Relaxed structures from a DFT study of these cases:
- butanoic acid adsorbed on amorphous SiO2 with 4.1 OH per nm²
- the reaction OH* + nPrCOOH → C4H7O2* + H2O (nPrCOOH = butanoic acid) on amorphous SiO2 with 4.1 OH per nm²
- the reaction nPrCOOH → C4H7O2* + H* (by O-H scission, opening one of the surface's Si-O bonds; nPrCOOH = butanoic acid) on amorphous SiO2 with 4.1 OH per nm²

They can include metastable forms and reference structures, such as a clean host or a free molecule. Learned potentials proposed many of the starting structures, and made any amorphous part.

A slab (C4H20O62Si29), relaxed in r2SCAN+rVV10 with the first 34 atoms held:
115
Lattice="12.0481 0 0 -0.1842 12.0409 0 0 0 30" pbc="T T F"
H 6.495 8.504 6
H 1.397 2.37 6.221
H 5.891 4.253 6.189
H 11.44 11.547 6.236
O 0.269 11.59 6.618
O 0.771 2.226 6.933
O 8.161 3.645 7.092
H 10.634 4.226 7.212
Si 6.606 3.958 7.436
Si 6.571 8.685 7.449
Si 0.771 0.764 7.654
O 7.192 10.182 7.744
H 2.94 4.14 7.884
Si 9.444 3.98 8.027
O 5.941 2.668 8.148
O 7.549 7.546 8.092
O 5.076 8.57 8.086
O 2.237 0.405 8.21
O 6.488 5.182 8.481
O 9.145 0.083 8.704
O 11.695 0.874 8.784
O 9.067 5.368 8.81
O 3.884 10.753 8.875
O 9.703 2.679 8.951
Si 7.654 6.183 8.968
Si 7.948 10.878 9
Si 3.326 0.06 9.346
Si 10.2 1.178 9.301
Si 4.285 9.267 9.312
O 8.806 9.659 9.647
O 2.968 8.441 9.835
O 6.863 11.426 10.101
O 5.329 9.28 10.562
O 2.308 11.819 10.685
Si 3.02 4.294 9.327
O 3.026 5.891 9.446
O 4.47 1.164 9.66
Si 5.366 2.513 9.668
O 4.386 3.745 9.991
O 1.811 3.589 10.15
O 7.33 6.416 10.538
Si 2.857 7.015 10.562
O 6.531 2.619 10.803
O 10.357 1.101 10.902
Si 9.198 9.477 11.216
O 1.409 6.764 11.254
O 10.68 10.012 11.509
O 11.736 3.283 11.551
O 4.139 7.022 11.569
Si 1.304 3.31 11.664
O 9.009 7.962 11.713
Si 7.108 11.493 11.706
O 9.041 3.188 11.765
Si 10.451 2.375 11.907
Si 4.968 8.393 11.909
O 7.969 0.864 12.038
Si 7.61 2.437 12.004
Si 7.668 7.079 11.968
Si 2.019 0.275 12.146
O 8.177 10.362 12.103
O 1.953 1.914 12.224
O 0.343 11.783 12.406
O 6.414 7.987 12.488
O 1.718 4.567 12.639
Si 1.19 6.119 12.731
O 5.866 11.329 12.728
Si 11.419 10.578 12.83
O 3.982 9.243 12.858
O 7.962 6.05 13.172
O 2.792 11.61 13.247
O 11.736 6.12 13.345
O 10.713 1.84 13.4
O 0.203 9.313 13.392
O 7.119 2.771 13.508
O 1.977 7.195 13.674
O 10.355 11.234 13.894
Si 3.382 10.27 13.956
H 4.458 5.356 14.231
H 3.299 3.121 14.357
Si 1.175 8.448 14.367
Si 5.956 11.285 14.381
Si 10.289 0.709 14.47
H 8.034 10.448 14.538
Si 8.279 6.452 14.732
O 8.745 0.991 14.829
O 9.747 7.166 14.758
O 6.219 0.743 14.942
Si 7.364 1.878 14.871
Si 11.232 6.559 14.853
O 2.284 9.501 14.875
O 7.143 10.282 14.867
O 4.582 10.672 14.941
H 7.076 8.335 15.145
C 4.369 5.415 15.32
C 3.097 3.247 15.428
H 2.226 5.208 15.371
O 7.156 7.396 15.374
O 0.191 7.716 15.429
O 1.903 1.226 15.589
O 8.393 5.094 15.624
H 4.379 6.468 15.599
H 1.005 0.834 15.694
C 1.804 2.545 15.682
O 11.249 0.851 15.775
C 3.104 4.72 15.802
H 5.259 4.951 15.754
O 11.152 5.27 15.829
H 3.892 2.691 15.934
O 0.733 3.096 15.934
H 11.864 4.601 15.876
H 9.307 4.928 15.921
H 11.455 1.772 16.031
H 7.55 3.722 16.063
O 7.24 2.798 16.167
H 3.004 4.821 16.887

A slab (C4H20O62Si29), relaxed in r2SCAN+rVV10 with the first 34 atoms held:
115
Lattice="12.0481 0 0 -0.1842 12.0409 0 0 0 30" pbc="T T F"
H 6.495 8.504 6
H 1.397 2.37 6.221
H 5.891 4.253 6.189
H 11.44 11.547 6.236
O 0.269 11.59 6.618
O 0.771 2.226 6.933
O 8.161 3.645 7.092
H 10.634 4.226 7.212
Si 6.606 3.958 7.436
Si 6.571 8.685 7.449
Si 0.771 0.764 7.654
O 7.192 10.182 7.744
H 2.94 4.14 7.884
Si 9.444 3.98 8.027
O 5.941 2.668 8.148
O 7.549 7.546 8.092
O 5.076 8.57 8.086
O 2.237 0.405 8.21
O 6.488 5.182 8.481
O 9.145 0.083 8.704
O 11.695 0.874 8.784
O 9.067 5.368 8.81
O 3.884 10.753 8.875
O 9.703 2.679 8.951
Si 7.654 6.183 8.968
Si 7.948 10.878 9
Si 3.326 0.06 9.346
Si 10.2 1.178 9.301
Si 4.285 9.267 9.312
O 8.806 9.659 9.647
O 2.968 8.441 9.835
O 6.863 11.426 10.101
O 5.329 9.28 10.562
O 2.308 11.819 10.685
Si 3.016 4.294 9.325
O 3.011 5.889 9.46
O 4.472 1.163 9.66
Si 5.364 2.514 9.668
O 4.382 3.745 9.992
O 1.8 3.575 10.124
O 7.321 6.419 10.535
Si 2.848 7.02 10.571
O 6.529 2.619 10.807
O 10.35 1.1 10.903
Si 9.193 9.473 11.217
O 1.402 6.791 11.269
O 11.729 3.286 11.536
O 10.673 10.009 11.512
Si 1.298 3.312 11.642
O 4.133 7.026 11.575
O 8.999 7.96 11.716
Si 7.103 11.492 11.704
O 9.038 3.183 11.781
Si 10.453 2.375 11.906
Si 4.96 8.398 11.911
O 7.967 0.861 12.041
Si 7.606 2.433 12.008
Si 7.656 7.077 11.967
Si 2.011 0.281 12.143
O 8.171 10.359 12.107
O 1.948 1.918 12.201
O 0.333 11.789 12.384
O 6.406 7.991 12.493
O 1.715 4.574 12.599
Si 1.183 6.118 12.738
O 5.858 11.329 12.723
Si 11.423 10.58 12.824
O 3.972 9.254 12.853
O 7.942 6.035 13.161
O 11.722 6.13 13.336
O 2.771 11.619 13.26
O 10.736 1.844 13.4
O 0.213 9.321 13.383
O 7.111 2.759 13.514
O 1.968 7.182 13.695
O 10.363 11.243 13.892
H 3.774 2.827 14.033
Si 3.365 10.272 13.958
Si 1.166 8.443 14.37
H 7.985 10.349 14.4
Si 5.946 11.271 14.375
Si 10.286 0.722 14.457
H 3.671 5.337 14.506
H 5.26 4.614 14.643
Si 8.264 6.42 14.724
O 9.717 7.162 14.746
O 8.745 0.979 14.827
Si 11.209 6.564 14.842
O 7.133 10.258 14.845
Si 7.36 1.864 14.875
O 2.275 9.495 14.88
O 4.568 10.675 14.94
O 6.224 0.722 14.951
C 3.677 3.254 15.038
C 4.271 4.653 15.11
H 7.02 8.268 15.148
O 1.807 1.887 15.42
C 2.219 3.153 15.38
O 7.123 7.335 15.383
O 0.154 7.734 15.421
H 0.846 1.831 15.606
O 1.475 4.099 15.582
O 8.402 5.055 15.599
H 4.215 2.559 15.692
O 11.246 0.991 15.754
H 11.928 4.693 15.837
O 11.13 5.267 15.809
H 9.324 4.885 15.873
H 7.547 3.702 16.075
O 7.239 2.776 16.177
C 4.395 5.182 16.533
H 4.884 6.156 16.54
H 11.055 0.534 16.575
H 3.414 5.288 16.999
H 4.994 4.503 17.146

A slab (C4H20O62Si29), relaxed in r2SCAN+rVV10 with the first 34 atoms held:
115
Lattice="12.0481 0 0 -0.1842 12.0409 0 0 0 30" pbc="T T F"
H 6.495 8.504 6
H 1.397 2.37 6.221
H 5.891 4.253 6.189
H 11.44 11.547 6.236
O 0.269 11.59 6.618
O 0.771 2.226 6.933
O 8.161 3.645 7.092
H 10.634 4.226 7.212
Si 6.606 3.958 7.436
Si 6.571 8.685 7.449
Si 0.771 0.764 7.654
O 7.192 10.182 7.744
H 2.94 4.14 7.884
Si 9.444 3.98 8.027
O 5.941 2.668 8.148
O 7.549 7.546 8.092
O 5.076 8.57 8.086
O 2.237 0.405 8.21
O 6.488 5.182 8.481
O 9.145 0.083 8.704
O 11.695 0.874 8.784
O 9.067 5.368 8.81
O 3.884 10.753 8.875
O 9.703 2.679 8.951
Si 7.654 6.183 8.968
Si 7.948 10.878 9
Si 3.326 0.06 9.346
Si 10.2 1.178 9.301
Si 4.285 9.267 9.312
O 8.806 9.659 9.647
O 2.968 8.441 9.835
O 6.863 11.426 10.101
O 5.329 9.28 10.562
O 2.308 11.819 10.685
Si 3.017 4.294 9.325
O 3.017 5.889 9.46
O 4.469 1.164 9.662
Si 5.365 2.514 9.668
O 4.382 3.744 9.992
O 1.803 3.577 10.128
O 7.317 6.42 10.535
Si 2.845 7.02 10.57
O 6.526 2.618 10.808
O 10.35 1.098 10.902
Si 9.19 9.473 11.219
O 1.395 6.786 11.259
O 11.725 3.283 11.531
O 10.669 10.008 11.517
Si 1.291 3.316 11.643
O 4.124 7.031 11.583
O 8.995 7.958 11.714
Si 7.105 11.49 11.706
O 9.036 3.184 11.767
Si 10.448 2.371 11.909
Si 4.957 8.401 11.909
O 7.964 0.861 12.041
Si 7.608 2.434 12.006
Si 7.652 7.078 11.969
Si 1.997 0.285 12.134
O 8.165 10.354 12.104
O 1.947 1.922 12.208
O 0.329 11.786 12.38
O 6.398 7.989 12.495
O 1.711 4.578 12.603
Si 1.176 6.124 12.732
O 5.857 11.328 12.724
O 3.959 9.277 12.83
Si 11.401 10.591 12.835
O 7.939 6.039 13.165
O 11.72 6.128 13.337
O 2.753 11.657 13.294
O 10.724 1.851 13.4
O 0.2 9.333 13.395
O 7.115 2.765 13.511
O 1.961 7.196 13.682
Si 3.361 10.277 13.949
O 10.349 11.265 13.889
H 3.889 2.867 13.997
H 3.682 5.374 14.427
Si 1.157 8.451 14.37
Si 5.951 11.281 14.376
Si 10.307 0.742 14.503
H 5.301 4.716 14.559
H 8.025 10.453 14.592
Si 8.265 6.425 14.727
O 8.746 0.988 14.836
Si 11.213 6.56 14.848
O 9.722 7.156 14.752
O 6.216 0.738 14.938
Si 7.37 1.871 14.877
O 2.275 9.502 14.873
O 7.121 10.267 14.871
O 4.56 10.692 14.931
C 3.776 3.306 14.998
C 4.317 4.729 15.038
H 2.56 1.267 15.153
H 7.049 8.291 15.155
O 1.858 1.89 15.396
C 2.324 3.168 15.355
O 7.129 7.352 15.378
O 0.162 7.726 15.424
O 1.555 4.067 15.59
O 8.389 5.059 15.603
H 4.352 2.657 15.67
O 11.176 0.938 15.84
H 0.024 1.291 15.769
O 11.138 5.261 15.813
H 11.924 4.686 15.864
H 9.303 4.883 15.893
H 7.523 3.709 16.081
O 7.194 2.79 16.168
C 4.433 5.288 16.449
H 4.865 6.288 16.429
H 3.457 5.346 16.933
H 5.084 4.659 17.062

A slab (C4H20O62Si29), relaxed in r2SCAN+rVV10 with the first 34 atoms held:
115
Lattice="12.0481 0 0 -0.1842 12.0409 0 0 0 30" pbc="T T F"
H 6.495 8.504 6
H 1.397 2.37 6.221
H 5.891 4.253 6.189
H 11.44 11.547 6.236
O 0.269 11.59 6.618
O 0.771 2.226 6.933
O 8.161 3.645 7.092
H 10.634 4.226 7.212
Si 6.606 3.958 7.436
Si 6.571 8.685 7.449
Si 0.771 0.764 7.654
O 7.192 10.182 7.744
H 2.94 4.14 7.884
Si 9.444 3.98 8.027
O 5.941 2.668 8.148
O 7.549 7.546 8.092
O 5.076 8.57 8.086
O 2.237 0.405 8.21
O 6.488 5.182 8.481
O 9.145 0.083 8.704
O 11.695 0.874 8.784
O 9.067 5.368 8.81
O 3.884 10.753 8.875
O 9.703 2.679 8.951
Si 7.654 6.183 8.968
Si 7.948 10.878 9
Si 3.326 0.06 9.346
Si 10.2 1.178 9.301
Si 4.285 9.267 9.312
O 8.806 9.659 9.647
O 2.968 8.441 9.835
O 6.863 11.426 10.101
O 5.329 9.28 10.562
O 2.308 11.819 10.685
Si 3.02 4.298 9.33
O 3.046 5.896 9.447
O 4.471 1.161 9.657
Si 5.364 2.51 9.663
O 4.383 3.739 9.993
O 1.806 3.621 10.167
O 7.306 6.466 10.513
Si 2.858 7.017 10.562
O 6.537 2.61 10.785
O 10.346 1.099 10.902
O 1.405 6.768 11.241
Si 9.179 9.48 11.222
O 10.652 10.035 11.505
O 11.731 3.277 11.558
O 4.128 7.031 11.586
Si 1.298 3.323 11.679
O 9.003 7.967 11.746
Si 7.086 11.501 11.708
O 9.035 3.173 11.757
Si 10.447 2.365 11.922
Si 4.979 8.393 11.918
Si 7.601 2.44 11.997
Si 7.673 7.061 11.96
Si 2 0.292 12.134
O 7.954 0.864 12.064
O 8.137 10.347 12.108
O 1.973 1.932 12.223
O 0.306 11.842 12.346
O 6.406 7.928 12.528
O 1.684 4.59 12.662
Si 1.151 6.141 12.717
O 5.832 11.343 12.713
Si 11.393 10.643 12.806
O 4.004 9.236 12.888
O 7.994 5.888 13.005
O 11.687 6.182 13.302
O 2.736 11.598 13.251
O 10.728 1.829 13.407
O 0.223 9.4 13.35
O 7.057 2.811 13.475
O 1.925 7.231 13.669
O 10.33 11.276 13.872
Si 3.369 10.276 13.962
Si 1.118 8.498 14.35
H 7.911 10.26 14.301
Si 5.943 11.328 14.372
Si 10.256 0.734 14.498
Si 8.553 5.608 14.497
O 9.278 4.159 14.596
H 4.042 3.147 14.69
H 3.78 6.561 14.745
O 6.193 0.798 14.911
O 8.726 1.093 14.858
Si 7.334 1.946 14.856
O 4.203 5.7 14.914
Si 11.264 6.501 14.872
O 9.665 6.736 14.901
O 2.28 9.485 14.884
O 7.143 10.375 14.869
O 4.555 10.731 14.938
H 10.129 4.148 15.062
H 6.413 5.811 15.212
H 1.711 2.647 15.447
O 0.058 7.81 15.371
H 3.417 0.781 15.506
C 3.269 4.927 15.508
O 7.298 5.603 15.535
C 3.669 3.5 15.658
O 11.189 0.805 15.818
O 11.566 5.202 15.799
O 2.21 5.401 15.867
H 0.463 5.041 15.988
H 7.27 3.814 16.081
C 2.531 2.629 16.174
O 7.129 2.857 16.16
H 4.539 3.458 16.326
C 2.983 1.199 16.411
H 10.923 1.393 16.527
H 2.147 0.566 16.711
H 2.137 3.065 17.096
H 3.751 1.149 17.186

A slab (C4H20O62Si29), relaxed in r2SCAN+rVV10 with the first 34 atoms held:
115
Lattice="12.0481 0 0 -0.1842 12.0409 0 0 0 30" pbc="T T F"
H 6.495 8.504 6
H 1.397 2.37 6.221
H 5.891 4.253 6.189
H 11.44 11.547 6.236
O 0.269 11.59 6.618
O 0.771 2.226 6.933
O 8.161 3.645 7.092
H 10.634 4.226 7.212
Si 6.606 3.958 7.436
Si 6.571 8.685 7.449
Si 0.771 0.764 7.654
O 7.192 10.182 7.744
H 2.94 4.14 7.884
Si 9.444 3.98 8.027
O 5.941 2.668 8.148
O 7.549 7.546 8.092
O 5.076 8.57 8.086
O 2.237 0.405 8.21
O 6.488 5.182 8.481
O 9.145 0.083 8.704
O 11.695 0.874 8.784
O 9.067 5.368 8.81
O 3.884 10.753 8.875
O 9.703 2.679 8.951
Si 7.654 6.183 8.968
Si 7.948 10.878 9
Si 3.326 0.06 9.346
Si 10.2 1.178 9.301
Si 4.285 9.267 9.312
O 8.806 9.659 9.647
O 2.968 8.441 9.835
O 6.863 11.426 10.101
O 5.329 9.28 10.562
O 2.308 11.819 10.685
Si 3.016 4.294 9.325
O 3.013 5.889 9.46
O 4.472 1.163 9.66
Si 5.364 2.514 9.668
O 4.382 3.745 9.992
O 1.8 3.577 10.124
O 7.322 6.42 10.535
Si 2.849 7.02 10.571
O 6.528 2.618 10.807
O 10.351 1.1 10.903
Si 9.194 9.473 11.217
O 1.403 6.79 11.269
O 11.728 3.287 11.535
O 10.673 10.01 11.511
Si 1.297 3.313 11.642
O 4.134 7.026 11.575
O 8.999 7.96 11.716
Si 7.103 11.492 11.705
O 9.038 3.183 11.78
Si 10.453 2.376 11.905
Si 4.961 8.398 11.911
O 7.968 0.86 12.041
Si 7.606 2.433 12.008
Si 7.656 7.077 11.967
Si 2.012 0.282 12.142
O 8.172 10.359 12.107
O 1.947 1.918 12.199
O 0.334 11.788 12.385
O 6.407 7.991 12.493
O 1.714 4.575 12.601
Si 1.182 6.118 12.737
O 5.859 11.328 12.724
Si 11.424 10.579 12.823
O 3.972 9.254 12.853
O 7.943 6.035 13.161
O 11.722 6.132 13.335
O 2.773 11.62 13.258
O 10.737 1.844 13.399
O 0.212 9.319 13.381
O 7.111 2.757 13.515
O 1.968 7.183 13.695
O 10.364 11.243 13.892
H 3.742 2.89 13.986
Si 3.365 10.273 13.957
Si 1.165 8.444 14.37
H 7.987 10.352 14.412
Si 5.947 11.27 14.376
Si 10.288 0.721 14.456
H 3.65 5.368 14.614
H 5.243 4.64 14.656
Si 8.263 6.418 14.724
O 9.716 7.161 14.747
O 8.747 0.977 14.827
Si 11.209 6.564 14.843
O 7.132 10.255 14.847
Si 7.362 1.863 14.876
O 2.274 9.498 14.879
O 4.568 10.675 14.94
O 6.226 0.721 14.952
C 3.67 3.256 15.017
H 7.017 8.264 15.15
C 4.269 4.648 15.155
O 1.811 1.876 15.411
C 2.217 3.144 15.377
O 7.121 7.331 15.385
O 0.154 7.734 15.421
H 0.851 1.813 15.602
H 4.217 2.522 15.618
O 1.471 4.086 15.593
O 8.403 5.052 15.599
O 11.25 0.99 15.752
H 11.929 4.691 15.838
O 11.132 5.266 15.807
H 9.325 4.882 15.871
H 7.549 3.701 16.075
O 7.242 2.775 16.177
H 11.069 0.522 16.569
C 4.437 5.085 16.604
H 4.909 6.067 16.659
H 5.069 4.378 17.148
H 3.472 5.142 17.111

A slab (C4H20O62Si29), relaxed in r2SCAN+rVV10 with the first 34 atoms held:
115
Lattice="12.0481 0 0 -0.1842 12.0409 0 0 0 30" pbc="T T F"
H 6.495 8.504 6
H 1.397 2.37 6.221
H 5.891 4.253 6.189
H 11.44 11.547 6.236
O 0.269 11.59 6.618
O 0.771 2.226 6.933
O 8.161 3.645 7.092
H 10.634 4.226 7.212
Si 6.606 3.958 7.436
Si 6.571 8.685 7.449
Si 0.771 0.764 7.654
O 7.192 10.182 7.744
H 2.94 4.14 7.884
Si 9.444 3.98 8.027
O 5.941 2.668 8.148
O 7.549 7.546 8.092
O 5.076 8.57 8.086
O 2.237 0.405 8.21
O 6.488 5.182 8.481
O 9.145 0.083 8.704
O 11.695 0.874 8.784
O 9.067 5.368 8.81
O 3.884 10.753 8.875
O 9.703 2.679 8.951
Si 7.654 6.183 8.968
Si 7.948 10.878 9
Si 3.326 0.06 9.346
Si 10.2 1.178 9.301
Si 4.285 9.267 9.312
O 8.806 9.659 9.647
O 2.968 8.441 9.835
O 6.863 11.426 10.101
O 5.329 9.28 10.562
O 2.308 11.819 10.685
Si 3.018 4.295 9.33
O 3.023 5.892 9.452
O 4.472 1.163 9.661
Si 5.368 2.514 9.67
O 4.384 3.744 9.989
O 1.806 3.603 10.16
O 7.323 6.417 10.538
Si 2.851 7.018 10.565
O 6.532 2.625 10.806
O 10.354 1.091 10.902
Si 9.195 9.473 11.216
O 1.398 6.781 11.252
O 10.683 9.997 11.495
O 11.732 3.268 11.559
O 4.126 7.029 11.58
Si 1.299 3.312 11.672
O 8.997 7.96 11.718
Si 7.109 11.494 11.704
O 9.049 3.181 11.769
Si 10.452 2.355 11.918
Si 4.956 8.401 11.91
O 7.969 0.864 12.029
Si 7.614 2.438 12.006
Si 7.651 7.082 11.968
Si 2.017 0.285 12.143
O 8.18 10.363 12.104
O 1.958 1.92 12.219
O 0.34 11.788 12.368
O 6.402 7.997 12.49
O 1.676 4.581 12.649
Si 1.159 6.131 12.721
O 5.866 11.331 12.728
O 3.967 9.261 12.849
Si 11.433 10.577 12.802
O 7.93 6.058 13.181
O 11.694 6.158 13.325
O 2.77 11.628 13.272
O 10.714 1.818 13.411
O 0.233 9.316 13.351
O 7.148 2.762 13.517
O 1.952 7.18 13.69
O 10.382 11.223 13.876
Si 3.371 10.277 13.958
Si 1.172 8.458 14.361
Si 5.949 11.296 14.379
Si 10.29 0.684 14.48
H 3.595 3.133 14.515
H 8.033 10.505 14.559
Si 8.209 6.475 14.735
O 8.729 0.91 14.807
Si 11.179 6.615 14.819
O 9.684 7.19 14.759
O 6.216 0.75 14.946
Si 7.387 1.862 14.867
O 2.281 9.5 14.881
O 7.143 10.292 14.866
O 4.578 10.677 14.939
O 5.454 4.862 15.011
H 7.135 8.458 15.109
H 2.459 5.361 15.254
O 7.115 7.509 15.335
H 2.063 2.998 15.354
O 0.146 7.754 15.408
C 3.112 3.29 15.483
C 4.519 5.408 15.557
O 8.295 5.178 15.704
O 11.199 0.842 15.81
C 3.179 4.771 15.829
O 11.109 5.318 15.81
H 5.462 7.02 15.768
H 11.877 4.752 15.913
H 7.444 3.721 16.048
H 9.197 4.978 15.997
O 4.561 6.679 15.973
O 7.406 2.755 16.187
H 3.73 1.359 16.262
C 3.762 2.412 16.543
H 10.764 1.12 16.617
H 4.811 2.68 16.683
H 2.934 4.953 16.881
H 3.252 2.521 17.504

A slab (H12O60Si29), relaxed in r2SCAN+rVV10 with the first 34 atoms held:
101
Lattice="12.0481 0 0 -0.1842 12.0409 0 0 0 30" pbc="T T F"
H 6.495 8.504 6
H 1.397 2.37 6.221
H 5.891 4.253 6.189
H 11.44 11.547 6.236
O 0.269 11.59 6.618
O 0.771 2.226 6.933
O 8.161 3.645 7.092
H 10.634 4.226 7.212
Si 6.606 3.958 7.436
Si 6.571 8.685 7.449
Si 0.771 0.764 7.654
O 7.192 10.182 7.744
H 2.94 4.14 7.884
Si 9.444 3.98 8.027
O 5.941 2.668 8.148
O 7.549 7.546 8.092
O 5.076 8.57 8.086
O 2.237 0.405 8.21
O 6.488 5.182 8.481
O 9.145 0.083 8.704
O 11.695 0.874 8.784
O 9.067 5.368 8.81
O 3.884 10.753 8.875
O 9.703 2.679 8.951
Si 7.654 6.183 8.968
Si 7.948 10.878 9
Si 3.326 0.06 9.346
Si 10.2 1.178 9.301
Si 4.285 9.267 9.312
O 8.806 9.659 9.647
O 2.968 8.441 9.835
O 6.863 11.426 10.101
O 5.329 9.28 10.562
O 2.308 11.819 10.685
Si 3.016 4.295 9.329
O 3.014 5.892 9.455
O 4.471 1.165 9.661
Si 5.367 2.515 9.67
O 4.385 3.748 9.988
O 1.809 3.595 10.157
O 7.322 6.42 10.536
Si 2.854 7.018 10.569
O 6.53 2.626 10.809
O 10.352 1.095 10.902
Si 9.197 9.473 11.215
O 1.41 6.781 11.275
O 11.73 3.277 11.549
O 10.683 9.994 11.5
O 4.137 7.026 11.574
Si 1.298 3.308 11.67
O 9 7.96 11.716
Si 7.106 11.492 11.704
O 9.043 3.18 11.779
Si 10.453 2.363 11.915
Si 4.96 8.4 11.91
O 7.964 0.863 12.032
Si 7.609 2.436 12.011
Si 7.655 7.082 11.966
Si 2.012 0.279 12.143
O 8.181 10.363 12.104
O 1.948 1.913 12.218
O 0.336 11.779 12.373
O 6.407 7.998 12.49
O 1.69 4.568 12.65
Si 1.18 6.119 12.741
O 5.864 11.321 12.724
O 3.963 9.253 12.846
Si 11.429 10.57 12.812
O 7.94 6.05 13.17
O 11.715 6.14 13.344
O 2.766 11.62 13.269
O 10.731 1.827 13.405
O 0.23 9.308 13.361
O 7.13 2.757 13.522
O 1.966 7.168 13.715
O 10.371 11.216 13.883
Si 3.371 10.273 13.956
Si 1.175 8.449 14.366
H 8.008 10.393 14.448
Si 5.954 11.275 14.377
Si 10.305 0.696 14.469
Si 8.235 6.459 14.73
O 8.746 0.931 14.799
Si 11.196 6.603 14.833
O 9.704 7.181 14.757
O 7.14 10.261 14.849
O 6.227 0.725 14.949
Si 7.385 1.847 14.873
O 2.282 9.496 14.883
O 4.576 10.669 14.937
H 7.029 8.34 15.135
O 7.111 7.402 15.366
O 0.153 7.752 15.421
O 8.344 5.107 15.629
O 11.254 0.951 15.756
O 11.111 5.314 15.832
H 11.848 4.707 15.924
H 9.249 4.925 15.93
H 7.539 3.694 16.071
O 7.32 2.748 16.185
H 11.178 0.373 16.516

A slab (C4H18O61Si29), relaxed in r2SCAN+rVV10 with the first 34 atoms held:
112
Lattice="12.0481 0 0 -0.1842 12.0409 0 0 0 30" pbc="T T F"
H 6.495 8.504 6
H 1.397 2.37 6.221
H 5.891 4.253 6.189
H 11.44 11.547 6.236
O 0.269 11.59 6.618
O 0.771 2.226 6.933
O 8.161 3.645 7.092
H 10.634 4.226 7.212
Si 6.606 3.958 7.436
Si 6.571 8.685 7.449
Si 0.771 0.764 7.654
O 7.192 10.182 7.744
H 2.94 4.14 7.884
Si 9.444 3.98 8.027
O 5.941 2.668 8.148
O 7.549 7.546 8.092
O 5.076 8.57 8.086
O 2.237 0.405 8.21
O 6.488 5.182 8.481
O 9.145 0.083 8.704
O 11.695 0.874 8.784
O 9.067 5.368 8.81
O 3.884 10.753 8.875
O 9.703 2.679 8.951
Si 7.654 6.183 8.968
Si 7.948 10.878 9
Si 3.326 0.06 9.346
Si 10.2 1.178 9.301
Si 4.285 9.267 9.312
O 8.806 9.659 9.647
O 2.968 8.441 9.835
O 6.863 11.426 10.101
O 5.329 9.28 10.562
O 2.308 11.819 10.685
Si 3.016 4.295 9.331
O 3.005 5.89 9.463
O 4.47 1.166 9.658
Si 5.365 2.514 9.668
O 4.388 3.75 9.988
O 1.813 3.588 10.162
O 7.32 6.415 10.535
Si 2.849 7.021 10.575
O 6.529 2.616 10.807
O 10.348 1.095 10.901
Si 9.197 9.473 11.218
O 1.405 6.782 11.284
O 10.678 9.992 11.528
O 11.73 3.277 11.55
O 4.133 7.028 11.578
Si 1.3 3.305 11.673
O 9 7.957 11.711
Si 7.105 11.492 11.705
O 9.039 3.183 11.77
Si 10.449 2.368 11.904
Si 4.962 8.401 11.912
O 7.968 0.862 12.045
Si 7.607 2.435 12.009
Si 7.655 7.08 11.963
Si 2.008 0.27 12.145
O 8.171 10.357 12.103
O 1.945 1.91 12.23
O 0.326 11.782 12.356
O 6.409 7.995 12.488
O 1.685 4.567 12.655
O 5.86 11.331 12.723
Si 1.171 6.118 12.75
Si 11.431 10.58 12.836
O 3.98 9.255 12.857
O 7.937 6.045 13.167
O 2.781 11.607 13.246
O 10.715 1.827 13.396
O 11.708 6.137 13.361
O 0.233 9.318 13.381
O 7.125 2.771 13.515
O 1.958 7.162 13.726
O 10.339 11.234 13.88
Si 3.372 10.273 13.964
Si 1.181 8.457 14.38
Si 5.949 11.286 14.375
Si 10.262 0.701 14.453
H 8.008 10.397 14.461
Si 8.237 6.459 14.723
O 9.699 7.191 14.742
O 8.739 0.986 14.846
Si 11.193 6.622 14.847
O 6.218 0.74 14.943
Si 7.358 1.878 14.879
O 2.32 9.461 14.892
O 7.135 10.276 14.853
O 4.575 10.686 14.943
H 2.24 2.533 15.002
H 7.019 8.331 15.135
H 0.65 3.239 15.176
O 7.108 7.394 15.366
O 0.157 7.759 15.437
O 0.784 11.874 15.351
O 8.358 5.106 15.622
C 1.538 2.93 15.74
O 11.147 0.996 15.814
H 2.402 4.924 15.758
C 0.433 0.752 15.918
O 11.108 5.353 15.871
H 9.255 4.944 15.955
H 7.514 3.725 16.068
O 7.241 2.792 16.18
H 11.922 4.972 16.214
C 2.166 4.118 16.457
C 1.144 1.802 16.711
H 3.096 3.831 16.949
H 2.037 1.367 17.161
H 1.514 4.518 17.242
H 0.487 2.189 17.491
